Relaxed structures: BeSb2

In BeSb2, one Sb atom in 32 (site 2 of 5) was replaced by As, Se or Te. All runs used one cell of 48 atoms, in which the atoms and the lattice relaxed.

BeSb2 (C2/c), relaxed in PBEsol (our DFT code):
{"group": "C2/c", "cell": {"a": 11.843, "b": 11.837, "c": 9.235, "beta": 108.63}, "sites": [["Be", "8f", 0.0815, 0.1867, 0.578], ["Be", "8f", 0.1684, 0.438, 0.9184], ["Sb", "4e", 0, 0.0827, 0.75], ["Sb", "4e", 0, 0.4582, 0.25], ["Sb", "8f", 0.079, 0.3123, 0.0595], ["Sb", "8f", 0.1727, 0.0614, 0.4434], ["Sb", "8f", 0.2281, 0.3131, 0.7461]]}

BeSb2 (C2/c), relaxed in r2SCAN+D3(BJ)-ATM (our DFT code):
{"group": "C2/c", "cell": {"a": 11.864, "b": 11.865, "c": 9.272, "beta": 108.61}, "sites": [["Be", "8f", 0.0819, 0.1867, 0.5786], ["Be", "8f", 0.1683, 0.4377, 0.9181], ["Sb", "4e", 0, 0.0817, 0.75], ["Sb", "4e", 0, 0.4571, 0.25], ["Sb", "8f", 0.0789, 0.3122, 0.0606], ["Sb", "8f", 0.1726, 0.0615, 0.4425], ["Sb", "8f", 0.2295, 0.313, 0.7464]]}

BeSb2 (C2/c), relaxed in HSE06 (VASP):
{"group": "C2/c", "cell": {"a": 11.86, "b": 11.857, "c": 9.286, "beta": 108.7}, "sites": [["Be", "8f", 0.082, 0.1866, 0.5788], ["Be", "8f", 0.1682, 0.4375, 0.918], ["Sb", "4e", 0, 0.0816, 0.75], ["Sb", "4e", 0, 0.4564, 0.25], ["Sb", "8f", 0.0788, 0.3121, 0.0606], ["Sb", "8f", 0.1725, 0.0616, 0.4422], ["Sb", "8f", 0.2301, 0.3129, 0.7465]]}

BeSb2 (C2/c), relaxed in r2SCAN0 (VASP):
{"group": "C2/c", "cell": {"a": 11.847, "b": 11.825, "c": 9.249, "beta": 108.89}, "sites": [["Be", "8f", 0.0822, 0.1867, 0.5791], ["Be", "8f", 0.1683, 0.4375, 0.918], ["Sb", "4e", 0, 0.0813, 0.75], ["Sb", "4e", 0, 0.4555, 0.25], ["Sb", "8f", 0.0786, 0.3123, 0.0609], ["Sb", "8f", 0.1721, 0.0618, 0.4416], ["Sb", "8f", 0.2314, 0.3131, 0.7466]]}

As substituting for Sb (site 2 of 5) in BeSb2 (C2/c), 1 in 32, relaxed in r2SCAN (our DFT code):
{"group": "C2", "cell": {"a": 18.578, "b": 11.886, "c": 11.889, "beta": 108.65}, "sites": [["As", "2b", 0, 0.4204, 0.5], ["Be", "4c", 0.0787, 0.321, 0.4214], ["Be", "4c", 0.0843, 0.8116, 0.9152], ["Be", "4c", 0.0858, 0.0619, 0.6686], ["Be", "4c", 0.0859, 0.5607, 0.1683], ["Be", "4c", 0.1632, 0.6861, 0.5809], ["Be", "4c", 0.1645, 0.1881, 0.0832], ["Be", "4c", 0.1646, 0.4364, 0.8317], ["Be", "4c", 0.1657, 0.9375, 0.3343], ["Sb", "2a", 0, 0.4562, 0], ["Sb", "2a", 0, 0.9181, 0], ["Sb", "2b", 0, 0.9567, 0.5], ["Sb", "4c", 0.0014, 0.6856, 0.2334], ["Sb", "4c", 0.002, 0.1902, 0.73], ["Sb", "4c", 0.091, 0.556, 0.6655], ["Sb", "4c", 0.0945, 0.0635, 0.1745], ["Sb", "4c", 0.0961, 0.8132, 0.4236], ["Sb", "4c", 0.0965, 0.313, 0.9241], ["Sb", "4c", 0.1535, 0.1898, 0.5768], ["Sb", "4c", 0.1537, 0.4366, 0.3288], ["Sb", "4c", 0.1549, 0.9365, 0.8274], ["Sb", "4c", 0.155, 0.6868, 0.0766], ["Sb", "4c", 0.2494, 0.0621, 0.0208], ["Sb", "4c", 0.2497, 0.5637, 0.5186], ["Sb", "4c", 0.2498, 0.8321, 0.2497], ["Sb", "4c", 0.2499, 0.7922, 0.7485]]}

As substituting for Sb (site 2 of 5) in BeSb2 (C2/c), 1 in 32, relaxed in PBEsol (our DFT code):
{"group": "C2", "cell": {"a": 18.416, "b": 11.797, "c": 11.814, "beta": 108.72}, "sites": [["As", "2a", 0, 0.6692, 0], ["Be", "4c", 0.0788, 0.5713, 0.9216], ["Be", "4c", 0.0844, 0.0618, 0.4152], ["Be", "4c", 0.0862, 0.3118, 0.1686], ["Be", "4c", 0.0863, 0.8106, 0.6684], ["Be", "4c", 0.1628, 0.9359, 0.0815], ["Be", "4c", 0.1641, 0.4379, 0.5835], ["Be", "4c", 0.1645, 0.6863, 0.332], ["Be", "4c", 0.1656, 0.1872, 0.8346], ["Sb", "2a", 0, 0.208, 0], ["Sb", "2b", 0, 0.1669, 0.5], ["Sb", "2b", 0, 0.7075, 0.5], ["Sb", "4c", 0.0016, 0.9358, 0.7319], ["Sb", "4c", 0.0021, 0.4405, 0.2283], ["Sb", "4c", 0.0916, 0.8057, 0.1664], ["Sb", "4c", 0.0951, 0.3133, 0.6755], ["Sb", "4c", 0.0967, 0.0631, 0.9241], ["Sb", "4c", 0.097, 0.563, 0.4246], ["Sb", "4c", 0.1528, 0.4399, 0.076], ["Sb", "4c", 0.1531, 0.6863, 0.8287], ["Sb", "4c", 0.1543, 0.1864, 0.3271], ["Sb", "4c", 0.1544, 0.9369, 0.576], ["Sb", "4c", 0.2492, 0.3121, 0.5223], ["Sb", "4c", 0.2495, 0.8137, 0.0201], ["Sb", "4c", 0.2498, 0.0836, 0.7497], ["Sb", "4c", 0.2499, 0.041, 0.2485]]}

As substituting for Sb (site 2 of 5) in BeSb2 (C2/c), 1 in 32, relaxed in r2SCAN+D3(BJ)-ATM (our DFT code):
{"group": "C2", "cell": {"a": 18.484, "b": 11.828, "c": 11.831, "beta": 108.66}, "sites": [["As", "2b", 0, 0.4202, 0.5], ["Be", "4c", 0.0787, 0.3209, 0.4215], ["Be", "4c", 0.0843, 0.8115, 0.9151], ["Be", "4c", 0.0859, 0.0619, 0.6686], ["Be", "4c", 0.086, 0.5607, 0.1683], ["Be", "4c", 0.1631, 0.6861, 0.581], ["Be", "4c", 0.1645, 0.188, 0.0832], ["Be", "4c", 0.1646, 0.4365, 0.8317], ["Be", "4c", 0.1657, 0.9376, 0.3343], ["Sb", "2a", 0, 0.4564, 0], ["Sb", "2a", 0, 0.9178, 0], ["Sb", "2b", 0, 0.957, 0.5], ["Sb", "4c", 0.0015, 0.6856, 0.2332], ["Sb", "4c", 0.002, 0.1902, 0.7298], ["Sb", "4c", 0.091, 0.556, 0.6655], ["Sb", "4c", 0.0946, 0.0636, 0.1745], ["Sb", "4c", 0.0962, 0.8132, 0.4237], ["Sb", "4c", 0.0967, 0.313, 0.9243], ["Sb", "4c", 0.1534, 0.1898, 0.5766], ["Sb", "4c", 0.1536, 0.4365, 0.3287], ["Sb", "4c", 0.1547, 0.9365, 0.8273], ["Sb", "4c", 0.1549, 0.6868, 0.0765], ["Sb", "4c", 0.2494, 0.0621, 0.0211], ["Sb", "4c", 0.2497, 0.5637, 0.5188], ["Sb", "4c", 0.2498, 0.8323, 0.2497], ["Sb", "4c", 0.2499, 0.7919, 0.7485]]}

As substituting for Sb (site 2 of 5) in BeSb2 (C2/c), 1 in 32, relaxed in HSE06 (VASP):
{"group": "C2", "cell": {"a": 18.486, "b": 11.82, "c": 11.825, "beta": 108.52}, "sites": [["As", "2b", 0, 0.4211, 0.5], ["Be", "4c", 0.0787, 0.3206, 0.4213], ["Be", "4c", 0.0842, 0.8113, 0.915], ["Be", "4c", 0.0858, 0.0618, 0.6685], ["Be", "4c", 0.0859, 0.5607, 0.1681], ["Be", "4c", 0.1633, 0.6863, 0.5809], ["Be", "4c", 0.1646, 0.4368, 0.8315], ["Be", "4c", 0.1646, 0.1882, 0.0831], ["Be", "4c", 0.1658, 0.9378, 0.3342], ["Sb", "2a", 0, 0.4564, 0], ["Sb", "2a", 0, 0.9184, 0], ["Sb", "2b", 0, 0.9569, 0.5], ["Sb", "4c", 0.0015, 0.6855, 0.2338], ["Sb", "4c", 0.002, 0.19, 0.7304], ["Sb", "4c", 0.091, 0.5562, 0.6653], ["Sb", "4c", 0.0946, 0.0636, 0.1743], ["Sb", "4c", 0.0961, 0.8132, 0.4235], ["Sb", "4c", 0.0965, 0.3129, 0.924], ["Sb", "4c", 0.1535, 0.1897, 0.5767], ["Sb", "4c", 0.1538, 0.4367, 0.3287], ["Sb", "4c", 0.1549, 0.9366, 0.8273], ["Sb", "4c", 0.1549, 0.6869, 0.0765], ["Sb", "4c", 0.2494, 0.0621, 0.0205], ["Sb", "4c", 0.2497, 0.5636, 0.5183], ["Sb", "4c", 0.2498, 0.8315, 0.2497], ["Sb", "4c", 0.2499, 0.7918, 0.7486]]}

As substituting for Sb (site 2 of 5) in BeSb2 (C2/c), 1 in 32, relaxed in r2SCAN0 (VASP):
{"group": "C2", "cell": {"a": 18.384, "b": 11.789, "c": 11.814, "beta": 108.46}, "sites": [["As", "2b", 0, 0.422, 0.5], ["Be", "4c", 0.0787, 0.3208, 0.4211], ["Be", "4c", 0.0842, 0.8113, 0.9147], ["Be", "4c", 0.0856, 0.062, 0.6685], ["Be", "4c", 0.0857, 0.5608, 0.1681], ["Be", "4c", 0.1634, 0.6861, 0.5808], ["Be", "4c", 0.1646, 0.4366, 0.8316], ["Be", "4c", 0.1648, 0.188, 0.0831], ["Be", "4c", 0.1658, 0.9378, 0.3343], ["Sb", "2a", 0, 0.4561, 0], ["Sb", "2a", 0, 0.9193, 0], ["Sb", "2b", 0, 0.9567, 0.5], ["Sb", "4c", 0.0015, 0.6856, 0.2352], ["Sb", "4c", 0.0019, 0.1902, 0.7317], ["Sb", "4c", 0.0908, 0.556, 0.6649], ["Sb", "4c", 0.0944, 0.0634, 0.174], ["Sb", "4c", 0.0959, 0.813, 0.4237], ["Sb", "4c", 0.0963, 0.3127, 0.9242], ["Sb", "4c", 0.1537, 0.1899, 0.577], ["Sb", "4c", 0.1541, 0.437, 0.3285], ["Sb", "4c", 0.1551, 0.687, 0.0767], ["Sb", "4c", 0.1552, 0.9368, 0.8272], ["Sb", "4c", 0.2495, 0.0619, 0.0193], ["Sb", "4c", 0.2498, 0.5635, 0.517], ["Sb", "4c", 0.2498, 0.8306, 0.2497], ["Sb", "4c", 0.2498, 0.7921, 0.7486]]}

Se substituting for Sb (site 2 of 5) in BeSb2 (C2/c), 1 in 32, relaxed in r2SCAN (our DFT code):
{"group": "C2", "cell": {"a": 18.568, "b": 11.891, "c": 11.902, "beta": 108.28}, "sites": [["Be", "4c", 0.0774, 0.3203, 0.4223], ["Be", "4c", 0.0847, 0.8125, 0.9156], ["Be", "4c", 0.0853, 0.5601, 0.168], ["Be", "4c", 0.0854, 0.0612, 0.6677], ["Be", "4c", 0.1645, 0.1871, 0.0839], ["Be", "4c", 0.1649, 0.6868, 0.5822], ["Be", "4c", 0.1656, 0.9367, 0.3349], ["Be", "4c", 0.1672, 0.4338, 0.8375], ["Sb", "2a", 0, 0.4558, 0], ["Sb", "2a", 0, 0.9192, 0], ["Sb", "2b", 0, 0.9563, 0.5], ["Sb", "4c", 0.0008, 0.6866, 0.2322], ["Sb", "4c", 0.0023, 0.1903, 0.7295], ["Sb", "4c", 0.0946, 0.0631, 0.1757], ["Sb", "4c", 0.096, 0.8117, 0.4243], ["Sb", "4c", 0.0963, 0.3112, 0.9251], ["Sb", "4c", 0.0998, 0.5618, 0.681], ["Sb", "4c", 0.1527, 0.4377, 0.3296], ["Sb", "4c", 0.1529, 0.1901, 0.5767], ["Sb", "4c", 0.1542, 0.9362, 0.8251], ["Sb", "4c", 0.1544, 0.6866, 0.0763], ["Sb", "4c", 0.2486, 0.0619, 0.019], ["Sb", "4c", 0.2493, 0.2917, 0.2511], ["Sb", "4c", 0.2494, 0.8308, 0.2495], ["Sb", "4c", 0.2499, 0.0633, 0.4815], ["Se", "2b", 0, 0.426, 0.5]]}

Se substituting for Sb (site 2 of 5) in BeSb2 (C2/c), 1 in 32, relaxed in PBEsol (our DFT code):
{"group": "C2", "cell": {"a": 18.402, "b": 11.811, "c": 11.816, "beta": 108.36}, "sites": [["Be", "4c", 0.077, 0.3212, 0.4227], ["Be", "4c", 0.0848, 0.8122, 0.9155], ["Be", "4c", 0.0858, 0.5597, 0.1682], ["Be", "4c", 0.0859, 0.0612, 0.6678], ["Be", "4c", 0.164, 0.1869, 0.0838], ["Be", "4c", 0.1644, 0.6867, 0.5819], ["Be", "4c", 0.1656, 0.9369, 0.3349], ["Be", "4c", 0.167, 0.4336, 0.8373], ["Sb", "2a", 0, 0.4572, 0], ["Sb", "2a", 0, 0.9176, 0], ["Sb", "2b", 0, 0.9576, 0.5], ["Sb", "4c", 0.0013, 0.6866, 0.2309], ["Sb", "4c", 0.0025, 0.1904, 0.7278], ["Sb", "4c", 0.0951, 0.0631, 0.1764], ["Sb", "4c", 0.0966, 0.8121, 0.4245], ["Sb", "4c", 0.0967, 0.3113, 0.9254], ["Sb", "4c", 0.1001, 0.5617, 0.681], ["Sb", "4c", 0.152, 0.1904, 0.5758], ["Sb", "4c", 0.1523, 0.437, 0.3296], ["Sb", "4c", 0.1538, 0.9358, 0.825], ["Sb", "4c", 0.1538, 0.6866, 0.0758], ["Sb", "4c", 0.2485, 0.062, 0.0206], ["Sb", "4c", 0.2493, 0.2899, 0.251], ["Sb", "4c", 0.2494, 0.8321, 0.2496], ["Sb", "4c", 0.25, 0.5634, 0.5197], ["Se", "2b", 0, 0.4264, 0.5]]}

Se substituting for Sb (site 2 of 5) in BeSb2 (C2/c), 1 in 32, relaxed in r2SCAN+D3(BJ)-ATM (our DFT code):
{"group": "C2", "cell": {"a": 18.475, "b": 11.831, "c": 11.843, "beta": 108.28}, "sites": [["Be", "4c", 0.0773, 0.3206, 0.4224], ["Be", "4c", 0.0847, 0.8124, 0.9155], ["Be", "4c", 0.0853, 0.56, 0.1679], ["Be", "4c", 0.0855, 0.0613, 0.6676], ["Be", "4c", 0.1644, 0.187, 0.0841], ["Be", "4c", 0.1649, 0.6867, 0.5823], ["Be", "4c", 0.1656, 0.9367, 0.3349], ["Be", "4c", 0.1673, 0.4337, 0.8375], ["Sb", "2a", 0, 0.4561, 0], ["Sb", "2a", 0, 0.9189, 0], ["Sb", "2b", 0, 0.9566, 0.5], ["Sb", "4c", 0.0009, 0.6865, 0.232], ["Sb", "4c", 0.0024, 0.1904, 0.7292], ["Sb", "4c", 0.0946, 0.0631, 0.1759], ["Sb", "4c", 0.0961, 0.8116, 0.4245], ["Sb", "4c", 0.0965, 0.3111, 0.9253], ["Sb", "4c", 0.0999, 0.5617, 0.6811], ["Sb", "4c", 0.1526, 0.4377, 0.3295], ["Sb", "4c", 0.1527, 0.1902, 0.5765], ["Sb", "4c", 0.1541, 0.9362, 0.825], ["Sb", "4c", 0.1543, 0.6866, 0.0761], ["Sb", "4c", 0.2486, 0.0618, 0.0193], ["Sb", "4c", 0.2493, 0.2914, 0.2511], ["Sb", "4c", 0.2494, 0.8309, 0.2495], ["Sb", "4c", 0.2499, 0.0633, 0.4813], ["Se", "2b", 0, 0.4265, 0.5]]}

Te substituting for Sb (site 2 of 5) in BeSb2 (C2/c), 1 in 32, relaxed in r2SCAN (our DFT code):
{"group": "C2", "cell": {"a": 18.648, "b": 11.933, "c": 11.913, "beta": 108.33}, "sites": [["Be", "4c", 0.0834, 0.3119, 0.4155], ["Be", "4c", 0.0842, 0.8132, 0.9157], ["Be", "4c", 0.0852, 0.5609, 0.1673], ["Be", "4c", 0.0852, 0.0611, 0.6672], ["Be", "4c", 0.1646, 0.1874, 0.083], ["Be", "4c", 0.1658, 0.6886, 0.5826], ["Be", "4c", 0.1659, 0.9368, 0.3348], ["Be", "4c", 0.1678, 0.4349, 0.8383], ["Sb", "2a", 0, 0.4562, 0], ["Sb", "2a", 0, 0.9191, 0], ["Sb", "2b", 0, 0.9566, 0.5], ["Sb", "4c", 0.0016, 0.6884, 0.231], ["Sb", "4c", 0.0021, 0.1879, 0.7318], ["Sb", "4c", 0.0953, 0.0624, 0.1749], ["Sb", "4c", 0.0961, 0.8126, 0.4245], ["Sb", "4c", 0.0962, 0.3122, 0.9248], ["Sb", "4c", 0.1015, 0.5674, 0.6852], ["Sb", "4c", 0.1534, 0.9361, 0.8247], ["Sb", "4c", 0.1536, 0.4374, 0.3265], ["Sb", "4c", 0.1543, 0.1877, 0.5766], ["Sb", "4c", 0.1544, 0.6874, 0.076], ["Sb", "4c", 0.2481, 0.0621, 0.0172], ["Sb", "4c", 0.249, 0.562, 0.5182], ["Sb", "4c", 0.2495, 0.831, 0.2498], ["Sb", "4c", 0.2496, 0.2922, 0.2496], ["Te", "2b", 0, 0.4245, 0.5]]}

Te substituting for Sb (site 2 of 5) in BeSb2 (C2/c), 1 in 32, relaxed in PBEsol (our DFT code):
{"group": "C2", "cell": {"a": 18.462, "b": 11.86, "c": 11.835, "beta": 108.46}, "sites": [["Be", "4c", 0.0832, 0.3124, 0.4158], ["Be", "4c", 0.0844, 0.8129, 0.9158], ["Be", "4c", 0.0858, 0.5606, 0.1674], ["Be", "4c", 0.0859, 0.0611, 0.6674], ["Be", "4c", 0.1639, 0.1874, 0.0828], ["Be", "4c", 0.1652, 0.6886, 0.5821], ["Be", "4c", 0.1657, 0.9369, 0.3346], ["Be", "4c", 0.1675, 0.4347, 0.8378], ["Sb", "2a", 0, 0.4578, 0], ["Sb", "2a", 0, 0.9174, 0], ["Sb", "2b", 0, 0.9581, 0.5], ["Sb", "4c", 0.0021, 0.6885, 0.2296], ["Sb", "4c", 0.0024, 0.1879, 0.7304], ["Sb", "4c", 0.0957, 0.0624, 0.1753], ["Sb", "4c", 0.0966, 0.8132, 0.4247], ["Sb", "4c", 0.0967, 0.3124, 0.9252], ["Sb", "4c", 0.1016, 0.5672, 0.6849], ["Sb", "4c", 0.1531, 0.9359, 0.8248], ["Sb", "4c", 0.1533, 0.4369, 0.3266], ["Sb", "4c", 0.1538, 0.1879, 0.5761], ["Sb", "4c", 0.1539, 0.6872, 0.0754], ["Sb", "4c", 0.248, 0.0623, 0.0192], ["Sb", "4c", 0.2489, 0.5621, 0.52], ["Sb", "4c", 0.2495, 0.8324, 0.2499], ["Sb", "4c", 0.2496, 0.2905, 0.2495], ["Te", "2b", 0, 0.4238, 0.5]]}

Te substituting for Sb (site 2 of 5) in BeSb2 (C2/c), 1 in 32, relaxed in r2SCAN+D3(BJ)-ATM (our DFT code):
{"group": "C2", "cell": {"a": 18.554, "b": 11.878, "c": 11.847, "beta": 108.33}, "sites": [["Be", "4c", 0.0834, 0.3118, 0.4153], ["Be", "4c", 0.0841, 0.8131, 0.9156], ["Be", "4c", 0.0853, 0.561, 0.1672], ["Be", "4c", 0.0853, 0.0611, 0.6673], ["Be", "4c", 0.1646, 0.1874, 0.0831], ["Be", "4c", 0.1657, 0.6885, 0.5824], ["Be", "4c", 0.1659, 0.9368, 0.335], ["Be", "4c", 0.1678, 0.4351, 0.838], ["Sb", "2a", 0, 0.4565, 0], ["Sb", "2a", 0, 0.919, 0], ["Sb", "2b", 0, 0.9571, 0.5], ["Sb", "4c", 0.0019, 0.6885, 0.2309], ["Sb", "4c", 0.0022, 0.1879, 0.7318], ["Sb", "4c", 0.0955, 0.0624, 0.1751], ["Sb", "4c", 0.0962, 0.8127, 0.4247], ["Sb", "4c", 0.0965, 0.3123, 0.9251], ["Sb", "4c", 0.1012, 0.5673, 0.6847], ["Sb", "4c", 0.1534, 0.936, 0.8246], ["Sb", "4c", 0.1534, 0.4373, 0.3262], ["Sb", "4c", 0.1542, 0.1877, 0.5766], ["Sb", "4c", 0.1544, 0.6875, 0.0759], ["Sb", "4c", 0.248, 0.0622, 0.0175], ["Sb", "4c", 0.2489, 0.562, 0.5183], ["Sb", "4c", 0.2495, 0.8314, 0.2499], ["Sb", "4c", 0.2496, 0.2918, 0.2497], ["Te", "2b", 0, 0.4239, 0.5]]}

Te substituting for Sb (site 2 of 5) in BeSb2 (C2/c), 1 in 32, relaxed in HSE06 (VASP):
{"group": "C2", "cell": {"a": 18.55, "b": 11.855, "c": 11.858, "beta": 108.18}, "sites": [["Be", "4c", 0.0831, 0.3126, 0.4158], ["Be", "4c", 0.0841, 0.8132, 0.9157], ["Be", "4c", 0.085, 0.061, 0.6669], ["Be", "4c", 0.085, 0.5608, 0.167], ["Be", "4c", 0.1648, 0.1873, 0.0835], ["Be", "4c", 0.1659, 0.9367, 0.3349], ["Be", "4c", 0.1659, 0.6885, 0.5829], ["Be", "4c", 0.168, 0.4344, 0.8386], ["Sb", "2a", 0, 0.4563, 0], ["Sb", "2a", 0, 0.9198, 0], ["Sb", "2b", 0, 0.9566, 0.5], ["Sb", "4c", 0.0016, 0.6886, 0.2312], ["Sb", "4c", 0.0021, 0.1882, 0.7317], ["Sb", "4c", 0.0954, 0.0624, 0.1752], ["Sb", "4c", 0.096, 0.8121, 0.4247], ["Sb", "4c", 0.0962, 0.3116, 0.9251], ["Sb", "4c", 0.1018, 0.567, 0.6858], ["Sb", "4c", 0.1534, 0.9365, 0.8246], ["Sb", "4c", 0.1537, 0.4377, 0.3265], ["Sb", "4c", 0.1541, 0.188, 0.5765], ["Sb", "4c", 0.1543, 0.6873, 0.0758], ["Sb", "4c", 0.2481, 0.0618, 0.0171], ["Sb", "4c", 0.2491, 0.5619, 0.5181], ["Sb", "4c", 0.2495, 0.8303, 0.2498], ["Sb", "4c", 0.2497, 0.2921, 0.2496], ["Te", "2b", 0, 0.4269, 0.5]]}
